Relaxed point defects in AgCuHgGeS4 (I-4)

Each is one defect in a periodic cell, named by the atoms that it adds and removes. Nearby atoms may have rearranged, and its site needn't be the most stable one. Unless it was free, the lattice is the bulk crystal's, which may come from another functional.

One S vacancy (Ag6Cu6Ge6Hg6S23, charge +2), relaxed in r2SCAN:
47
Lattice="2.816 -8.4481 -5.402 2.816 8.4481 -5.402 8.4481 -2.816 5.402" pbc="T T T"
Hg 5.64 -2.874 -8.139
Ge 8.438 -0.019 -8.116
S 4.16 -4.447 -6.734
S 7.141 -1.254 -6.748
S 4.172 1.167 -6.743
Cu 5.365 -0.417 -5.755
Ag 2.864 -2.739 -5.39
Cu 5.568 5.608 -5.376
Cu 5.544 -5.574 -5.347
Ag 8.45 -2.801 -5.271
S 4.449 -7.095 -4.061
S 12.473 -4.214 -4.093
S 10.202 -1.478 -4.098
S 4.499 4.138 -4.071
S 6.776 -4.174 -4.031
S 4.459 -1.351 -3.992
Hg 8.473 -5.684 -2.69
Hg 2.824 -5.612 -2.705
Ge 11.307 -2.88 -2.716
Ge 5.626 -2.772 -2.699
Ge 5.659 2.756 -2.691
Hg 8.393 5.629 -2.658
Hg 2.749 0.091 -2.599
Hg 8.799 -0.324 -2.34
S 9.91 -9.615 -1.36
S 9.853 1.718 -1.356
S 7.002 -7.348 -1.322
S 9.88 -3.961 -1.346
S 4.245 -3.927 -1.316
S 1.364 -1.676 -1.336
S 6.946 -1.594 -1.266
S 4.188 1.751 -1.277
S 6.931 4.022 -1.284
Ag 5.965 -5.385 -0.365
Cu 8.508 -8.451 -0.016
Cu 8.443 -2.783 0.004
Ag 5.524 0.088 0.004
Ag 11.262 0.06 -0.03
Cu 8.388 2.882 -0.014
S 9.63 -6.982 1.302
S 3.959 -1.372 1.325
S 9.623 -1.333 1.321
S 7.288 1.364 1.301
S 7.284 -4.221 1.37
Ge 8.461 -5.63 2.662
Ge 8.437 0.007 2.679
Ag 8.46 -2.808 5.36

One S vacancy (Ag6Cu6Ge6Hg6S23, charge -2), relaxed in r2SCAN:
47
Lattice="2.816 -8.4481 -5.402 2.816 8.4481 -5.402 8.4481 -2.816 5.402" pbc="T T T"
Ag 5.661 -0.034 -10.757
Hg 5.69 -2.987 -8.288
Ge 8.467 -0.056 -8.101
Hg 5.54 2.824 -7.973
S 7.17 -1.363 -6.814
S 4.155 -4.465 -6.714
S 4.214 1.09 -6.597
Cu 5.587 -0.389 -5.582
Ag 2.832 -2.782 -5.363
Cu 5.64 5.63 -5.356
Cu 5.552 -5.601 -5.307
Cu 11.286 -0.075 -5.301
Ag 8.54 -2.695 -5.05
Hg 7.64 0.635 -4.08
S 4.526 4.086 -4.113
S 4.431 -7.088 -3.953
S 6.761 -4.182 -4.012
S 12.443 -4.227 -4.024
S 4.472 -1.445 -3.97
S 10.174 -1.339 -3.796
Hg 8.528 -5.617 -2.754
Ge 11.314 -2.822 -2.663
Ge 5.841 2.621 -2.715
Ge 5.675 -2.796 -2.597
Ge 11.229 2.817 -2.646
Hg 2.851 0.144 -2.541
Hg 8.364 5.538 -2.54
S 7.088 -1.57 -1.454
S 9.787 1.633 -1.497
S 7.114 -7.378 -1.39
S 9.917 -9.636 -1.303
S 4.289 -4.011 -1.254
S 9.91 -3.972 -1.3
S 1.409 -1.652 -1.337
S 4.235 1.736 -1.192
S 6.909 4.066 -1.144
Ag 5.887 -5.601 -0.154
Ag 5.682 -0.031 -0.086
Ag 11.167 0.131 -0.069
Cu 8.479 2.815 -0.06
Cu 8.406 -2.741 -0.033
S 4.026 -1.37 1.332
S 9.618 -1.353 1.345
S 7.333 1.349 1.311
S 9.624 -6.968 1.368
S 7.307 -4.207 1.371
Ge 8.445 -0.016 2.72

One S vacancy (Ag6Cu6Ge6Hg6S23, charge +1, atomic moments summing to 0.8 μB), relaxed in r2SCAN:
47
Lattice="2.816 -8.4481 -5.402 2.816 8.4481 -5.402 8.4481 -2.816 5.402" pbc="T T T"
Hg 5.694 -2.904 -8.161
Ge 8.431 -0.013 -8.114
S 4.142 -4.438 -6.733
S 7.137 -1.222 -6.729
S 4.149 1.18 -6.736
Cu 5.357 -0.395 -5.744
Cu 5.57 -5.583 -5.393
Ag 2.841 -2.732 -5.386
Ag 2.816 2.893 -5.393
Cu 5.572 5.622 -5.377
Ag 8.437 -2.835 -5.294
S 4.454 -7.078 -4.056
S 12.468 -4.213 -4.066
S 10.173 -1.479 -4.091
S 4.522 4.137 -4.059
S 6.757 -4.18 -4.036
S 4.447 -1.354 -3.993
Ge 5.811 2.601 -2.848
Hg 8.466 -5.674 -2.699
Hg 2.823 -5.61 -2.698
Ge 11.299 -2.87 -2.714
Ge 5.621 -2.772 -2.706
Hg 8.341 5.591 -2.595
Hg 2.781 0.143 -2.542
Hg 8.788 -0.288 -2.344
S 9.901 -9.627 -1.365
S 7.005 -7.344 -1.321
S 4.247 -3.925 -1.314
S 9.868 -3.95 -1.345
S 1.369 -1.659 -1.35
S 6.942 -1.587 -1.277
S 9.863 1.729 -1.345
S 4.243 1.772 -1.316
S 6.91 3.984 -1.301
Ag 5.958 -5.393 -0.346
Cu 8.503 -8.467 -0.013
Cu 8.426 -2.776 0.004
Ag 5.519 0.095 0.001
Cu 8.384 2.882 -0.009
S 9.616 -6.987 1.311
S 3.957 -1.365 1.332
S 9.611 -1.335 1.327
S 7.286 1.365 1.304
S 7.277 -4.214 1.379
Ge 8.46 -5.618 2.665
Ge 8.433 0.008 2.688
Ag 8.461 -2.811 5.374

One S vacancy (Ag6Cu6Ge6Hg6S23, charge -1, atomic moments summing to 0.8 μB), relaxed in r2SCAN:
47
Lattice="2.816 -8.4481 -5.402 2.816 8.4481 -5.402 8.4481 -2.816 5.402" pbc="T T T"
Hg 5.663 -2.93 -8.236
Ge 8.483 -0.046 -8.1
Hg 5.569 2.824 -8.003
S 7.186 -1.324 -6.771
S 4.178 -4.479 -6.72
S 4.213 1.1 -6.635
Cu 5.576 -0.371 -5.579
Ag 2.845 -2.794 -5.376
Cu 5.647 5.604 -5.357
Ag 2.843 8.408 -5.368
Cu 5.573 -5.62 -5.321
Cu 11.314 -0.077 -5.29
Ag 8.536 -2.734 -5.079
S 4.526 4.094 -4.089
S 4.454 -7.103 -3.982
S 6.775 -4.201 -4.016
S 12.431 -4.218 -4.036
S 4.478 -1.45 -3.976
Hg 7.49 0.757 -3.906
S 10.138 -1.341 -3.842
Hg 8.521 -5.637 -2.722
Ge 11.281 -2.811 -2.676
Ge 5.76 2.71 -2.676
Ge 5.69 -2.8 -2.607
Hg 2.822 0.099 -2.584
Ge 11.237 2.803 -2.641
Hg 8.407 5.569 -2.587
S 7.107 -1.569 -1.473
S 9.806 1.617 -1.475
S 9.923 -9.629 -1.296
S 7.095 -7.385 -1.338
S 4.305 -4.013 -1.263
S 9.912 -3.975 -1.298
S 1.413 -1.67 -1.321
S 4.253 1.711 -1.235
S 6.927 4.048 -1.194
Ag 5.882 -5.606 -0.142
Ag 5.695 -0.046 -0.101
Ag 11.189 0.1 -0.058
Cu 8.473 2.813 -0.074
Cu 8.408 -2.747 -0.037
S 4.029 -1.371 1.331
S 9.619 -1.359 1.341
S 7.323 1.347 1.319
S 9.639 -6.965 1.37
S 7.316 -4.218 1.373
Ge 8.448 -0.019 2.715

One Ag vacancy (Ag5Cu6Ge6Hg6S24, charge -1), relaxed in r2SCAN:
47
Lattice="2.816 -8.4481 -5.402 2.816 8.4481 -5.402 8.4481 -2.816 5.402" pbc="T T T"
Hg 5.56 -2.725 -8.198
S 4.208 -4.455 -6.772
S 4.159 1.166 -6.75
S 7.091 -1.158 -6.75
Cu 5.573 -5.679 -5.379
Ag 2.831 -2.829 -5.396
Ag 8.442 -2.832 -5.407
Cu 5.607 -0.01 -5.432
Ag 2.822 2.833 -5.39
S 4.413 -7.249 -4.202
S 12.49 -4.046 -4.186
S 6.76 -4.203 -4.075
S 10.106 -1.448 -4.083
S 6.769 1.438 -4.079
S 4.483 4.203 -4.068
S 4.458 -1.433 -4.041
Hg 2.898 -5.757 -2.817
Ge 5.623 -8.448 -2.747
Hg 8.457 -5.647 -2.696
Ge 5.615 -2.828 -2.704
Ge 11.287 -2.836 -2.746
Hg 8.455 -0.002 -2.7
Ge 5.623 2.819 -2.708
Hg 2.718 -0.063 -2.585
S 4.221 -3.984 -1.368
S 6.999 -7.314 -1.34
S 9.911 -3.972 -1.35
S 6.994 -1.677 -1.332
S 4.255 1.66 -1.337
S 9.894 1.662 -1.343
S 7.009 3.97 -1.347
S 10.046 -9.667 -1.222
S 1.223 -1.586 -1.22
Cu 2.777 -2.762 -0.052
Cu 8.506 -8.481 -0.044
Ag 5.617 -5.624 -0.016
Cu 8.458 -2.822 0.016
Ag 5.615 -0.01 0.015
Cu 8.488 2.868 0.027
S 7.302 -4.298 1.335
S 9.608 -1.357 1.344
S 7.316 1.365 1.321
S 9.619 -7.018 1.354
S 3.999 -1.418 1.368
Ge 8.49 -5.628 2.726
Ge 8.431 -0.016 2.727
Hg 5.753 -2.766 2.813

One Hg vacancy (Ag6Cu6Ge6Hg5S24, charge -2), relaxed in r2SCAN:
47
Lattice="2.816 -8.4481 -5.402 2.816 8.4481 -5.402 8.4481 -2.816 5.402" pbc="T T T"
Ag 5.655 0.068 -10.67
Hg 5.638 -2.813 -8.111
S 4.261 1.198 -6.872
S 7.107 -1.168 -6.762
S 4.187 -4.468 -6.717
Cu 5.622 0.046 -5.485
Ag 2.889 2.761 -5.518
Ag 8.45 -2.814 -5.405
Cu 5.604 -5.662 -5.345
Ag 2.782 -2.881 -5.258
Cu 11.286 0.03 -5.331
S 6.792 -4.159 -4.059
S 12.388 -4.203 -4.063
S 10.117 -1.497 -4.062
S 4.529 -1.423 -4.097
S 6.802 1.457 -4.091
S 4.481 4.187 -4.107
S 4.447 -7.014 -3.956
Ge 5.615 -8.416 -2.762
Ge 5.593 -2.829 -2.658
Hg 2.823 -0.061 -2.7
Hg 8.496 0.014 -2.714
Ge 5.627 2.815 -2.736
Hg 8.391 -5.623 -2.632
Ge 11.299 -2.814 -2.635
S 4.176 -4.009 -1.49
S 7.025 -1.638 -1.351
S 6.986 3.975 -1.361
S 9.903 -9.593 -1.311
S 6.993 -7.333 -1.309
S 9.909 -4.012 -1.302
S 1.298 -1.619 -1.324
S 4.251 1.68 -1.348
S 9.892 1.688 -1.329
Ag 5.565 -5.558 -0.127
Cu 2.836 -2.822 -0.099
Cu 8.465 -2.807 0.007
Ag 5.614 0.001 -0.014
Cu 8.406 2.814 -0.003
S 7.267 -4.276 1.313
S 3.966 -1.397 1.315
S 9.629 -1.339 1.337
S 7.27 1.357 1.361
S 9.645 -7.079 1.471
Ge 8.471 -5.666 2.646
Hg 5.663 -2.79 2.665
Ge 8.454 0.001 2.718

One Hg vacancy (Ag6Cu6Ge6Hg5S24, charge -1, atomic moments summing to 0.9 μB), relaxed in r2SCAN:
47
Lattice="2.816 -8.4481 -5.402 2.816 8.4481 -5.402 8.4481 -2.816 5.402" pbc="T T T"
Ag 5.666 0.066 -10.691
Hg 5.63 -2.823 -8.122
S 4.273 1.208 -6.882
S 7.094 -1.164 -6.765
S 4.188 -4.466 -6.711
Cu 5.617 0.049 -5.488
Ag 2.894 2.755 -5.521
Ag 8.437 -2.811 -5.413
Cu 5.602 -5.664 -5.347
Ag 2.778 -2.881 -5.272
Cu 11.285 0.036 -5.34
S 6.79 -4.16 -4.052
S 12.396 -4.197 -4.067
S 10.117 -1.496 -4.061
S 4.519 -1.421 -4.093
S 6.802 1.463 -4.085
S 4.485 4.185 -4.104
S 4.443 -7.012 -3.955
Ge 5.613 -8.412 -2.757
Ge 5.596 -2.823 -2.657
Hg 2.817 -0.048 -2.708
Hg 8.49 0.007 -2.719
Ge 5.625 2.815 -2.721
Hg 8.401 -5.621 -2.645
Ge 11.301 -2.817 -2.636
S 4.171 -4.015 -1.499
S 9.899 -9.599 -1.311
S 6.991 -7.319 -1.299
S 9.911 -4.009 -1.299
S 1.317 -1.626 -1.317
S 7.027 -1.64 -1.342
S 4.248 1.678 -1.339
S 9.894 1.676 -1.325
S 6.985 3.979 -1.345
Ag 5.559 -5.554 -0.132
Cu 2.855 -2.826 -0.1
Cu 8.462 -2.815 0.009
Ag 5.616 -0.002 -0.021
Cu 8.412 2.809 -0.006
S 7.266 -4.28 1.319
S 3.974 -1.394 1.328
S 9.626 -1.336 1.338
S 7.268 1.359 1.362
S 9.646 -7.075 1.467
Ge 8.47 -5.671 2.655
Hg 5.66 -2.803 2.665
Ge 8.452 0.004 2.723

One Ge vacancy (Ag6Cu6Ge5Hg6S24, charge -4), loosely relaxed in r2SCAN:
47
Lattice="2.816 -8.4481 -5.402 2.816 8.4481 -5.402 8.4481 -2.816 5.402" pbc="T T T"
Ge 8.441 -0.024 -8.095
Hg 5.611 2.819 -7.933
S 4.174 -4.457 -6.76
S 7.089 -1.215 -6.78
S 4.167 1.102 -6.647
Ag 8.52 -2.93 -5.526
Cu 5.61 -5.708 -5.427
Ag 2.833 -2.802 -5.423
Ag 14.049 -2.822 -5.371
Cu 5.73 -0.045 -5.386
Cu 5.564 5.692 -5.379
Ag 2.858 2.899 -5.253
Ag 8.322 2.768 -5.236
S 6.749 -4.19 -4.092
S 4.461 -1.468 -4.05
S 10.137 -1.498 -4.071
S 4.647 4.119 -4.102
S 4.419 -7.061 -3.998
S 12.425 -4.231 -4.015
S 6.647 1.45 -4.023
Hg 8.385 0.121 -3.094
Hg 3.007 5.468 -3.049
Hg 8.44 -5.655 -2.814
Ge 5.635 -2.807 -2.698
Ge 11.29 -2.833 -2.67
Hg 2.975 0.128 -2.35
Hg 8.275 5.557 -2.342
S 9.894 -9.579 -1.352
S 1.347 -1.611 -1.396
S 7.002 -1.636 -1.372
S 9.923 1.625 -1.382
S 4.317 1.822 -1.357
S 6.945 3.822 -1.404
S 6.979 -7.249 -1.339
S 9.865 -3.973 -1.343
S 4.268 -3.923 -1.291
Ag 5.577 0.092 -0.14
Cu 8.449 2.86 -0.081
Cu 8.434 -8.413 0.006
Cu 8.402 -2.788 0.002
S 7.274 -4.264 1.319
S 9.597 -1.365 1.341
S 4.003 -1.317 1.34
S 7.323 1.371 1.289
S 9.631 -7.007 1.361
Ge 8.412 -5.619 2.676
Ge 8.469 0.015 2.677

One Ge vacancy (Ag6Cu6Ge5Hg6S24, charge -3, atomic moments summing to 0.8 μB), loosely relaxed in r2SCAN:
47
Lattice="2.816 -8.4481 -5.402 2.816 8.4481 -5.402 8.4481 -2.816 5.402" pbc="T T T"
Hg 5.802 -2.972 -8.387
Ge 8.446 -0.013 -8.087
Hg 5.617 2.82 -7.947
S 7.098 -1.211 -6.759
S 4.185 -4.464 -6.749
S 4.151 1.107 -6.668
Ag 8.532 -2.945 -5.539
Cu 5.633 -5.717 -5.425
Ag 14.054 -2.815 -5.378
Cu 5.701 -0.049 -5.395
Cu 5.572 5.686 -5.371
Ag 2.836 2.905 -5.283
Ag 8.341 2.777 -5.236
S 6.763 -4.185 -4.09
S 10.124 -1.497 -4.074
S 6.652 1.443 -4.057
S 4.614 4.127 -4.118
S 4.426 -7.064 -3.997
S 12.429 -4.224 -4.021
S 4.45 -1.476 -4.048
Hg 8.372 0.108 -3.072
Hg 8.44 -5.66 -2.798
Ge 5.64 -2.806 -2.699
Ge 11.271 -2.838 -2.676
Hg 2.969 0.122 -2.368
Hg 8.303 5.577 -2.354
S 1.349 -1.624 -1.374
S 6.997 -1.63 -1.362
S 9.907 1.628 -1.372
S 4.316 1.829 -1.39
S 6.967 3.831 -1.433
S 9.907 -9.57 -1.344
S 6.981 -7.246 -1.326
S 9.859 -3.977 -1.341
S 4.28 -3.931 -1.295
Ag 5.555 0.099 -0.147
Cu 8.443 2.865 -0.085
Cu 8.437 -8.417 0.008
Ag 11.272 -5.627 -0.027
Cu 8.402 -2.784 0.004
S 7.283 -4.256 1.341
S 9.609 -1.374 1.349
S 4.006 -1.316 1.35
S 7.319 1.365 1.285
S 9.632 -7.011 1.37
Ge 8.42 -5.623 2.681
Ge 8.476 0.013 2.675

One interstitial S atom (Ag6Cu6Ge6Hg6S25, charge -2), loosely relaxed in r2SCAN:
49
Lattice="2.816 -8.4481 -5.402 2.816 8.4481 -5.402 8.4481 -2.816 5.402" pbc="T T T"
Hg 5.79 -2.653 -7.711
S 4.206 1.32 -6.839
S 7.222 -1.101 -6.591
S 3.683 -4.935 -5.926
Cu 5.772 -5.572 -5.487
Ag 8.701 -2.914 -5.519
Cu 5.579 0.115 -5.495
Ag 2.849 -8.378 -5.44
Ag 2.848 2.613 -5.219
S 6.851 -4.092 -4.162
S 4.795 4.162 -4.189
S 4.639 -7.196 -4.09
S 12.354 -3.929 -4.106
S 4.468 -1.37 -4.138
S 10.011 -1.31 -4.075
S 6.844 1.395 -4.103
Hg 2.777 -5.598 -3.117
Ge 5.631 -2.771 -2.818
Ge 11.228 -2.65 -2.763
Hg 2.714 0.008 -2.779
Ge 5.734 2.818 -2.778
Ge 11.163 2.822 -2.754
Ge 5.743 -8.516 -2.732
Hg 8.407 -5.577 -2.741
Hg 8.42 0.068 -2.644
Hg 8.366 5.515 -2.505
S 4.242 -3.979 -1.566
S 4.23 1.69 -1.482
S 9.757 -9.679 -1.369
S 9.874 -3.863 -1.394
S 1.31 -1.671 -1.377
S 6.938 -1.662 -1.368
S 7 -7.292 -1.344
S 9.936 1.619 -1.346
S 7.115 3.695 -1.221
Ag 11.43 -5.442 -0.349
Ag 5.52 -5.619 -0.169
Cu 2.914 -2.77 -0.175
Ag 5.5 0.015 -0.101
Cu 8.471 -8.42 0.001
Cu 8.286 -2.915 -0.042
Cu 8.674 2.586 0.432
S 9.535 -6.794 1.194
S 7.116 -4.323 1.301
S 4.029 -1.469 1.327
S 9.368 -1.546 1.381
S 7.054 1.265 1.405
S 10.174 1.41 1.886
Ge 8.496 0.083 2.833

One interstitial S atom (Ag6Cu6Ge6Hg6S25, charge -1, atomic moments summing to 0.8 μB), loosely relaxed in r2SCAN:
49
Lattice="2.816 -8.4481 -5.402 2.816 8.4481 -5.402 8.4481 -2.816 5.402" pbc="T T T"
Hg 5.785 -2.61 -7.839
S 4.166 1.303 -6.798
S 7.175 -1.113 -6.605
S 3.781 -4.895 -6.071
Cu 5.807 -5.605 -5.488
Ag 8.639 -2.904 -5.476
Cu 5.561 0.091 -5.48
Ag 2.903 2.695 -5.146
S 12.328 -3.862 -4.164
S 4.597 -7.148 -4.075
S 6.836 -4.119 -4.135
S 4.468 -1.403 -4.127
S 10.033 -1.31 -4.105
S 6.852 1.381 -4.116
S 4.767 4.122 -4.063
Hg 2.777 -5.6 -3.009
Ge 5.62 -2.793 -2.785
Ge 11.2 -2.65 -2.752
Ge 5.7 -8.496 -2.722
Hg 8.377 -5.57 -2.676
Hg 2.757 -0.085 -2.701
Hg 8.41 0.007 -2.692
Ge 5.761 2.734 -2.721
Hg 8.414 5.537 -2.566
S 4.231 -3.974 -1.496
S 9.795 -9.668 -1.407
S 9.871 -3.864 -1.378
S 1.284 -1.706 -1.353
S 6.944 -1.661 -1.364
S 4.279 1.62 -1.425
S 9.919 1.609 -1.437
S 6.993 -7.309 -1.33
S 7.115 3.764 -1.23
Ag 11.412 -5.46 -0.339
Ag 5.546 -5.612 -0.136
Cu 2.828 -2.82 -0.116
Ag 0.058 0.095 -0.072
Cu 8.508 -8.427 -0.024
Cu 8.334 -2.84 -0.012
Ag 5.522 -0.069 -0.023
Cu 8.554 2.663 0.331
S 9.599 -6.836 1.184
S 7.176 -4.302 1.27
S 3.959 -1.48 1.349
S 9.487 -1.522 1.401
S 7.044 1.277 1.419
S 10.07 1.578 1.653
Ge 8.375 -5.642 2.603
Ge 8.512 0.07 2.782

One interstitial Ag atom (Ag7Cu6Ge6Hg6S24, charge +1), loosely relaxed in r2SCAN:
49
Lattice="2.816 -8.4481 -5.402 2.816 8.4481 -5.402 8.4481 -2.816 5.402" pbc="T T T"
Hg 5.714 -2.688 -8.165
S 4.318 -4.3 -6.764
S 7.057 -1.031 -6.763
S 4.172 1.214 -6.747
Cu 5.65 -5.545 -5.419
Ag 2.832 -2.769 -5.431
Ag 8.387 -2.619 -5.369
Cu 5.586 0.05 -5.402
Cu 5.674 5.516 -5.429
Ag 8.451 2.758 -5.342
Ag 2.936 8.313 -5.337
S 4.415 -6.944 -4.118
S 12.393 -4.15 -4.117
S 6.828 -4.125 -4.081
S 4.484 -1.434 -4.071
S 10.163 -1.387 -4.126
S 4.46 4.17 -4.082
S 6.757 1.45 -4.042
Ge 5.539 -8.313 -2.769
Hg 8.462 4.488 -2.821
Hg 2.824 -5.586 -2.66
Hg 8.505 -5.534 -2.713
Ge 5.655 -2.783 -2.71
Ge 11.294 -2.76 -2.741
Hg 8.475 -0.052 -2.731
Hg 2.783 -0.032 -2.739
Ge 5.491 2.738 -2.701
S 7.004 -7.225 -1.407
S 9.935 -3.892 -1.352
S 9.874 1.711 -1.41
S 4.355 -3.989 -1.325
S 1.424 -1.72 -1.342
S 6.981 -1.588 -1.324
S 4.179 1.609 -1.313
S 10.211 -9.5 -1.185
S 6.766 3.936 -1.229
Cu 8.478 -8.404 -0.109
Cu 8.52 -2.651 -0.068
Ag 11.235 0.078 -0.063
Cu 8.422 2.85 -0.047
Ag 5.646 0.062 0.053
S 7.534 -4.325 1.17
S 3.782 -1.258 1.23
S 9.679 -7.019 1.287
S 9.667 -1.297 1.343
S 7.345 1.39 1.355
Ge 8.565 -5.701 2.675
Ag 5.608 -1.198 2.709
Ge 8.605 0.115 2.736

One interstitial Cu atom (Ag6Cu7Ge6Hg6S24, charge +1), loosely relaxed in r2SCAN:
49
Lattice="2.816 -8.4481 -5.402 2.816 8.4481 -5.402 8.4481 -2.816 5.402" pbc="T T T"
Hg 5.677 -2.746 -8.139
S 7.033 -1.058 -6.757
S 4.27 -4.385 -6.748
S 4.173 1.22 -6.746
Cu 5.672 -5.584 -5.421
Ag 2.844 -2.789 -5.414
Ag 8.392 -2.652 -5.394
Cu 5.586 0.056 -5.397
Ag 8.487 2.784 -5.356
Cu 5.68 5.546 -5.403
S 4.404 -6.98 -4.143
S 6.812 -4.126 -4.086
S 12.429 -4.145 -4.098
S 4.481 -1.433 -4.072
S 10.139 -1.406 -4.112
S 6.784 1.462 -4.064
S 4.477 4.176 -4.057
Ge 5.509 -8.332 -2.754
Hg 8.511 4.774 -2.766
Hg 2.822 -5.583 -2.675
Hg 8.501 -5.517 -2.739
Ge 5.646 -2.785 -2.706
Ge 11.3 -2.762 -2.739
Hg 2.816 -0.005 -2.706
Hg 8.467 -0.026 -2.719
Ge 5.558 2.755 -2.694
S 10.037 -9.563 -1.354
S 7.01 -7.251 -1.438
S 9.957 -3.919 -1.358
S 9.894 1.711 -1.403
S 4.336 -3.986 -1.323
S 1.427 -1.713 -1.34
S 6.989 -1.603 -1.327
S 4.253 1.608 -1.295
S 6.834 3.944 -1.223
Cu 8.452 -8.446 -0.112
Cu 8.534 -2.689 -0.085
Ag 0.061 -0.083 -0.02
Ag 11.249 0.083 -0.039
Cu 8.471 2.864 -0.038
Ag 5.663 -0.002 0.14
S 7.514 -4.313 1.189
S 9.656 -7.037 1.266
S 9.67 -1.324 1.33
S 7.35 1.407 1.331
S 3.864 -1.302 1.351
Ge 8.559 -5.696 2.666
Cu 5.505 -1.071 2.747
Ge 8.567 0.084 2.688

One interstitial Hg atom (Ag6Cu6Ge6Hg7S24, charge +2), loosely relaxed in r2SCAN:
49
Lattice="2.816 -8.4481 -5.402 2.816 8.4481 -5.402 8.4481 -2.816 5.402" pbc="T T T"
Hg 7.041 -2.755 -8.122
S 4.128 1.23 -6.766
S 7.155 -0.9 -6.677
S 3.987 -4.721 -6.637
Cu 5.699 -5.65 -5.44
Ag 8.488 -2.781 -5.434
Cu 5.473 0.027 -5.404
Ag 8.392 2.8 -5.396
S 6.776 -4.129 -4.167
S 12.271 -3.92 -4.227
S 4.542 3.92 -4.239
S 4.49 -7.023 -4.082
S 4.425 -1.5 -4.121
S 9.992 -1.308 -4.087
S 6.812 1.332 -4.105
Hg 8.426 -5.522 -2.797
Ge 5.749 -8.274 -2.727
Hg 12.553 -5.702 -2.704
Hg 2.815 -5.577 -2.698
Ge 5.62 -2.822 -2.744
Ge 11.136 -2.627 -2.722
Hg 2.758 -0.135 -2.714
Ge 5.654 2.62 -2.725
Ge 11.213 2.781 -2.683
Hg 8.406 5.479 -2.728
Hg 8.383 -0.007 -2.566
S 7.079 -7.147 -1.354
S 4.286 -3.975 -1.356
S 9.882 -3.932 -1.389
S 4.197 1.576 -1.4
S 9.732 -9.738 -1.301
S 1.324 -1.72 -1.296
S 6.96 -1.707 -1.328
S 9.835 1.677 -1.29
S 6.896 3.893 -1.343
Ag 5.569 -0.043 -0.071
Ag 0.111 0.063 -0.06
Cu 8.409 -8.396 -0.025
Ag 11.135 -5.601 0.015
Cu 8.399 -2.874 -0.018
Cu 2.845 -2.81 -0.021
Ag 11.067 -0.071 -0.012
Cu 8.36 2.785 0.051
S 7.266 -4.324 1.317
S 7.218 1.275 1.341
S 9.561 -7.019 1.356
S 9.525 -1.473 1.357
S 3.96 -1.365 1.374
Ge 8.261 -0.213 2.696

One interstitial Ge atom (Ag6Cu6Ge7Hg6S24, charge +4), loosely relaxed in r2SCAN:
49
Lattice="2.816 -8.4481 -5.402 2.816 8.4481 -5.402 8.4481 -2.816 5.402" pbc="T T T"
Hg 5.634 -2.833 -8.164
Ge 8.196 0.002 -8.141
S 4.225 -4.439 -6.716
S 6.955 -1.138 -6.731
S 4.2 1.251 -6.712
Cu 5.564 -5.723 -5.444
Cu 11.211 -0.019 -5.352
Cu 5.575 0.058 -5.389
Ag 2.866 2.955 -5.409
Ag 8.328 -2.667 -5.34
Ag 2.783 8.24 -5.27
Ag 2.877 -2.947 -5.241
Ag 8.479 2.883 -5.239
S 6.628 -4.177 -4.173
S 4.329 -7.081 -4.145
S 10.084 -1.477 -4.063
S 4.46 -1.417 -4.081
S 6.803 1.448 -4.084
S 4.542 4.258 -4.074
S 12.32 -4.251 -4.034
Ge 8.428 -8.472 -2.9
Hg 8.464 -4.628 -2.75
Ge 5.595 -2.76 -2.716
Ge 11.344 -2.731 -2.684
Hg 2.783 -0.072 -2.724
Hg 8.482 0.027 -2.715
Ge 11.345 2.737 -2.651
Ge 5.56 2.767 -2.74
Hg 8.512 4.647 -2.684
Hg 2.832 -5.577 -2.641
S 9.823 -9.604 -1.511
S 7.028 -7.31 -1.546
S 7.083 -1.716 -1.372
S 4.196 1.637 -1.377
S 4.36 -4.012 -1.328
S 1.397 -1.667 -1.296
S 9.846 1.698 -1.316
S 10.132 -3.955 -1.194
S 6.762 3.968 -1.205
Ag 5.66 -0.021 -0.366
Cu 2.903 -2.861 -0.053
Cu 8.602 -2.739 -0.03
Cu 8.352 2.874 -0.031
S 9.596 -7.063 1.343
S 7.521 -4.288 1.268
S 9.734 -1.321 1.297
S 4.027 -1.34 1.458
S 7.19 1.315 1.476
Ge 8.654 -0.011 2.697

One interstitial Ge atom (Ag6Cu6Ge7Hg6S24, charge +2), relaxed in r2SCAN:
49
Lattice="2.816 -8.4481 -5.402 2.816 8.4481 -5.402 8.4481 -2.816 5.402" pbc="T T T"
Ag 5.689 -0.106 -10.677
Hg 5.621 2.825 -8.1
S 4.023 -4.508 -6.806
S 7.122 -0.909 -6.756
S 4.088 1.234 -6.729
Cu 5.591 -5.563 -5.538
Ag 8.364 -2.724 -5.407
Cu 5.487 0.029 -5.42
Cu 11.216 0.024 -5.392
Ag 8.434 2.789 -5.437
S 4.648 3.875 -4.294
S 4.486 -7.006 -4.134
S 6.763 -4.178 -4.147
S 4.457 -1.503 -4.112
S 10.041 -1.419 -4.073
S 6.844 1.331 -4.117
S 12.306 -4.095 -4.016
Hg 4.139 5.744 -2.892
Ge 5.748 -8.249 -2.752
Hg 8.477 -5.483 -2.759
Ge 5.627 -2.845 -2.732
Hg 8.351 -0.15 -2.687
Hg 2.849 -0.135 -2.67
Ge 5.704 2.624 -2.72
Ge 11.239 2.789 -2.708
Hg 8.428 5.533 -2.715
Ge 11.14 -2.745 -2.646
S 7.112 -7.172 -1.37
S 4.279 -3.991 -1.359
S 4.228 1.623 -1.373
S 9.81 1.631 -1.411
S 9.867 -3.962 -1.278
S 1.326 -1.708 -1.302
S 6.937 -1.712 -1.287
S 6.856 3.983 -1.349
S 9.766 -9.778 -1.186
Cu 8.46 2.974 -0.16
Ag 11.229 -5.675 0.019
Cu 8.383 -2.857 0.032
Cu 2.884 -2.766 -0.025
Ag 11.016 -0.081 0.04
Ag 5.655 0.061 -0.023
S 9.574 -7.016 1.341
S 7.245 -4.316 1.337
S 4.005 -1.324 1.353
S 7.376 1.296 1.402
S 9.526 -1.507 1.452
Ge 9.959 1.981 1.678
Ge 8.285 -0.246 2.84
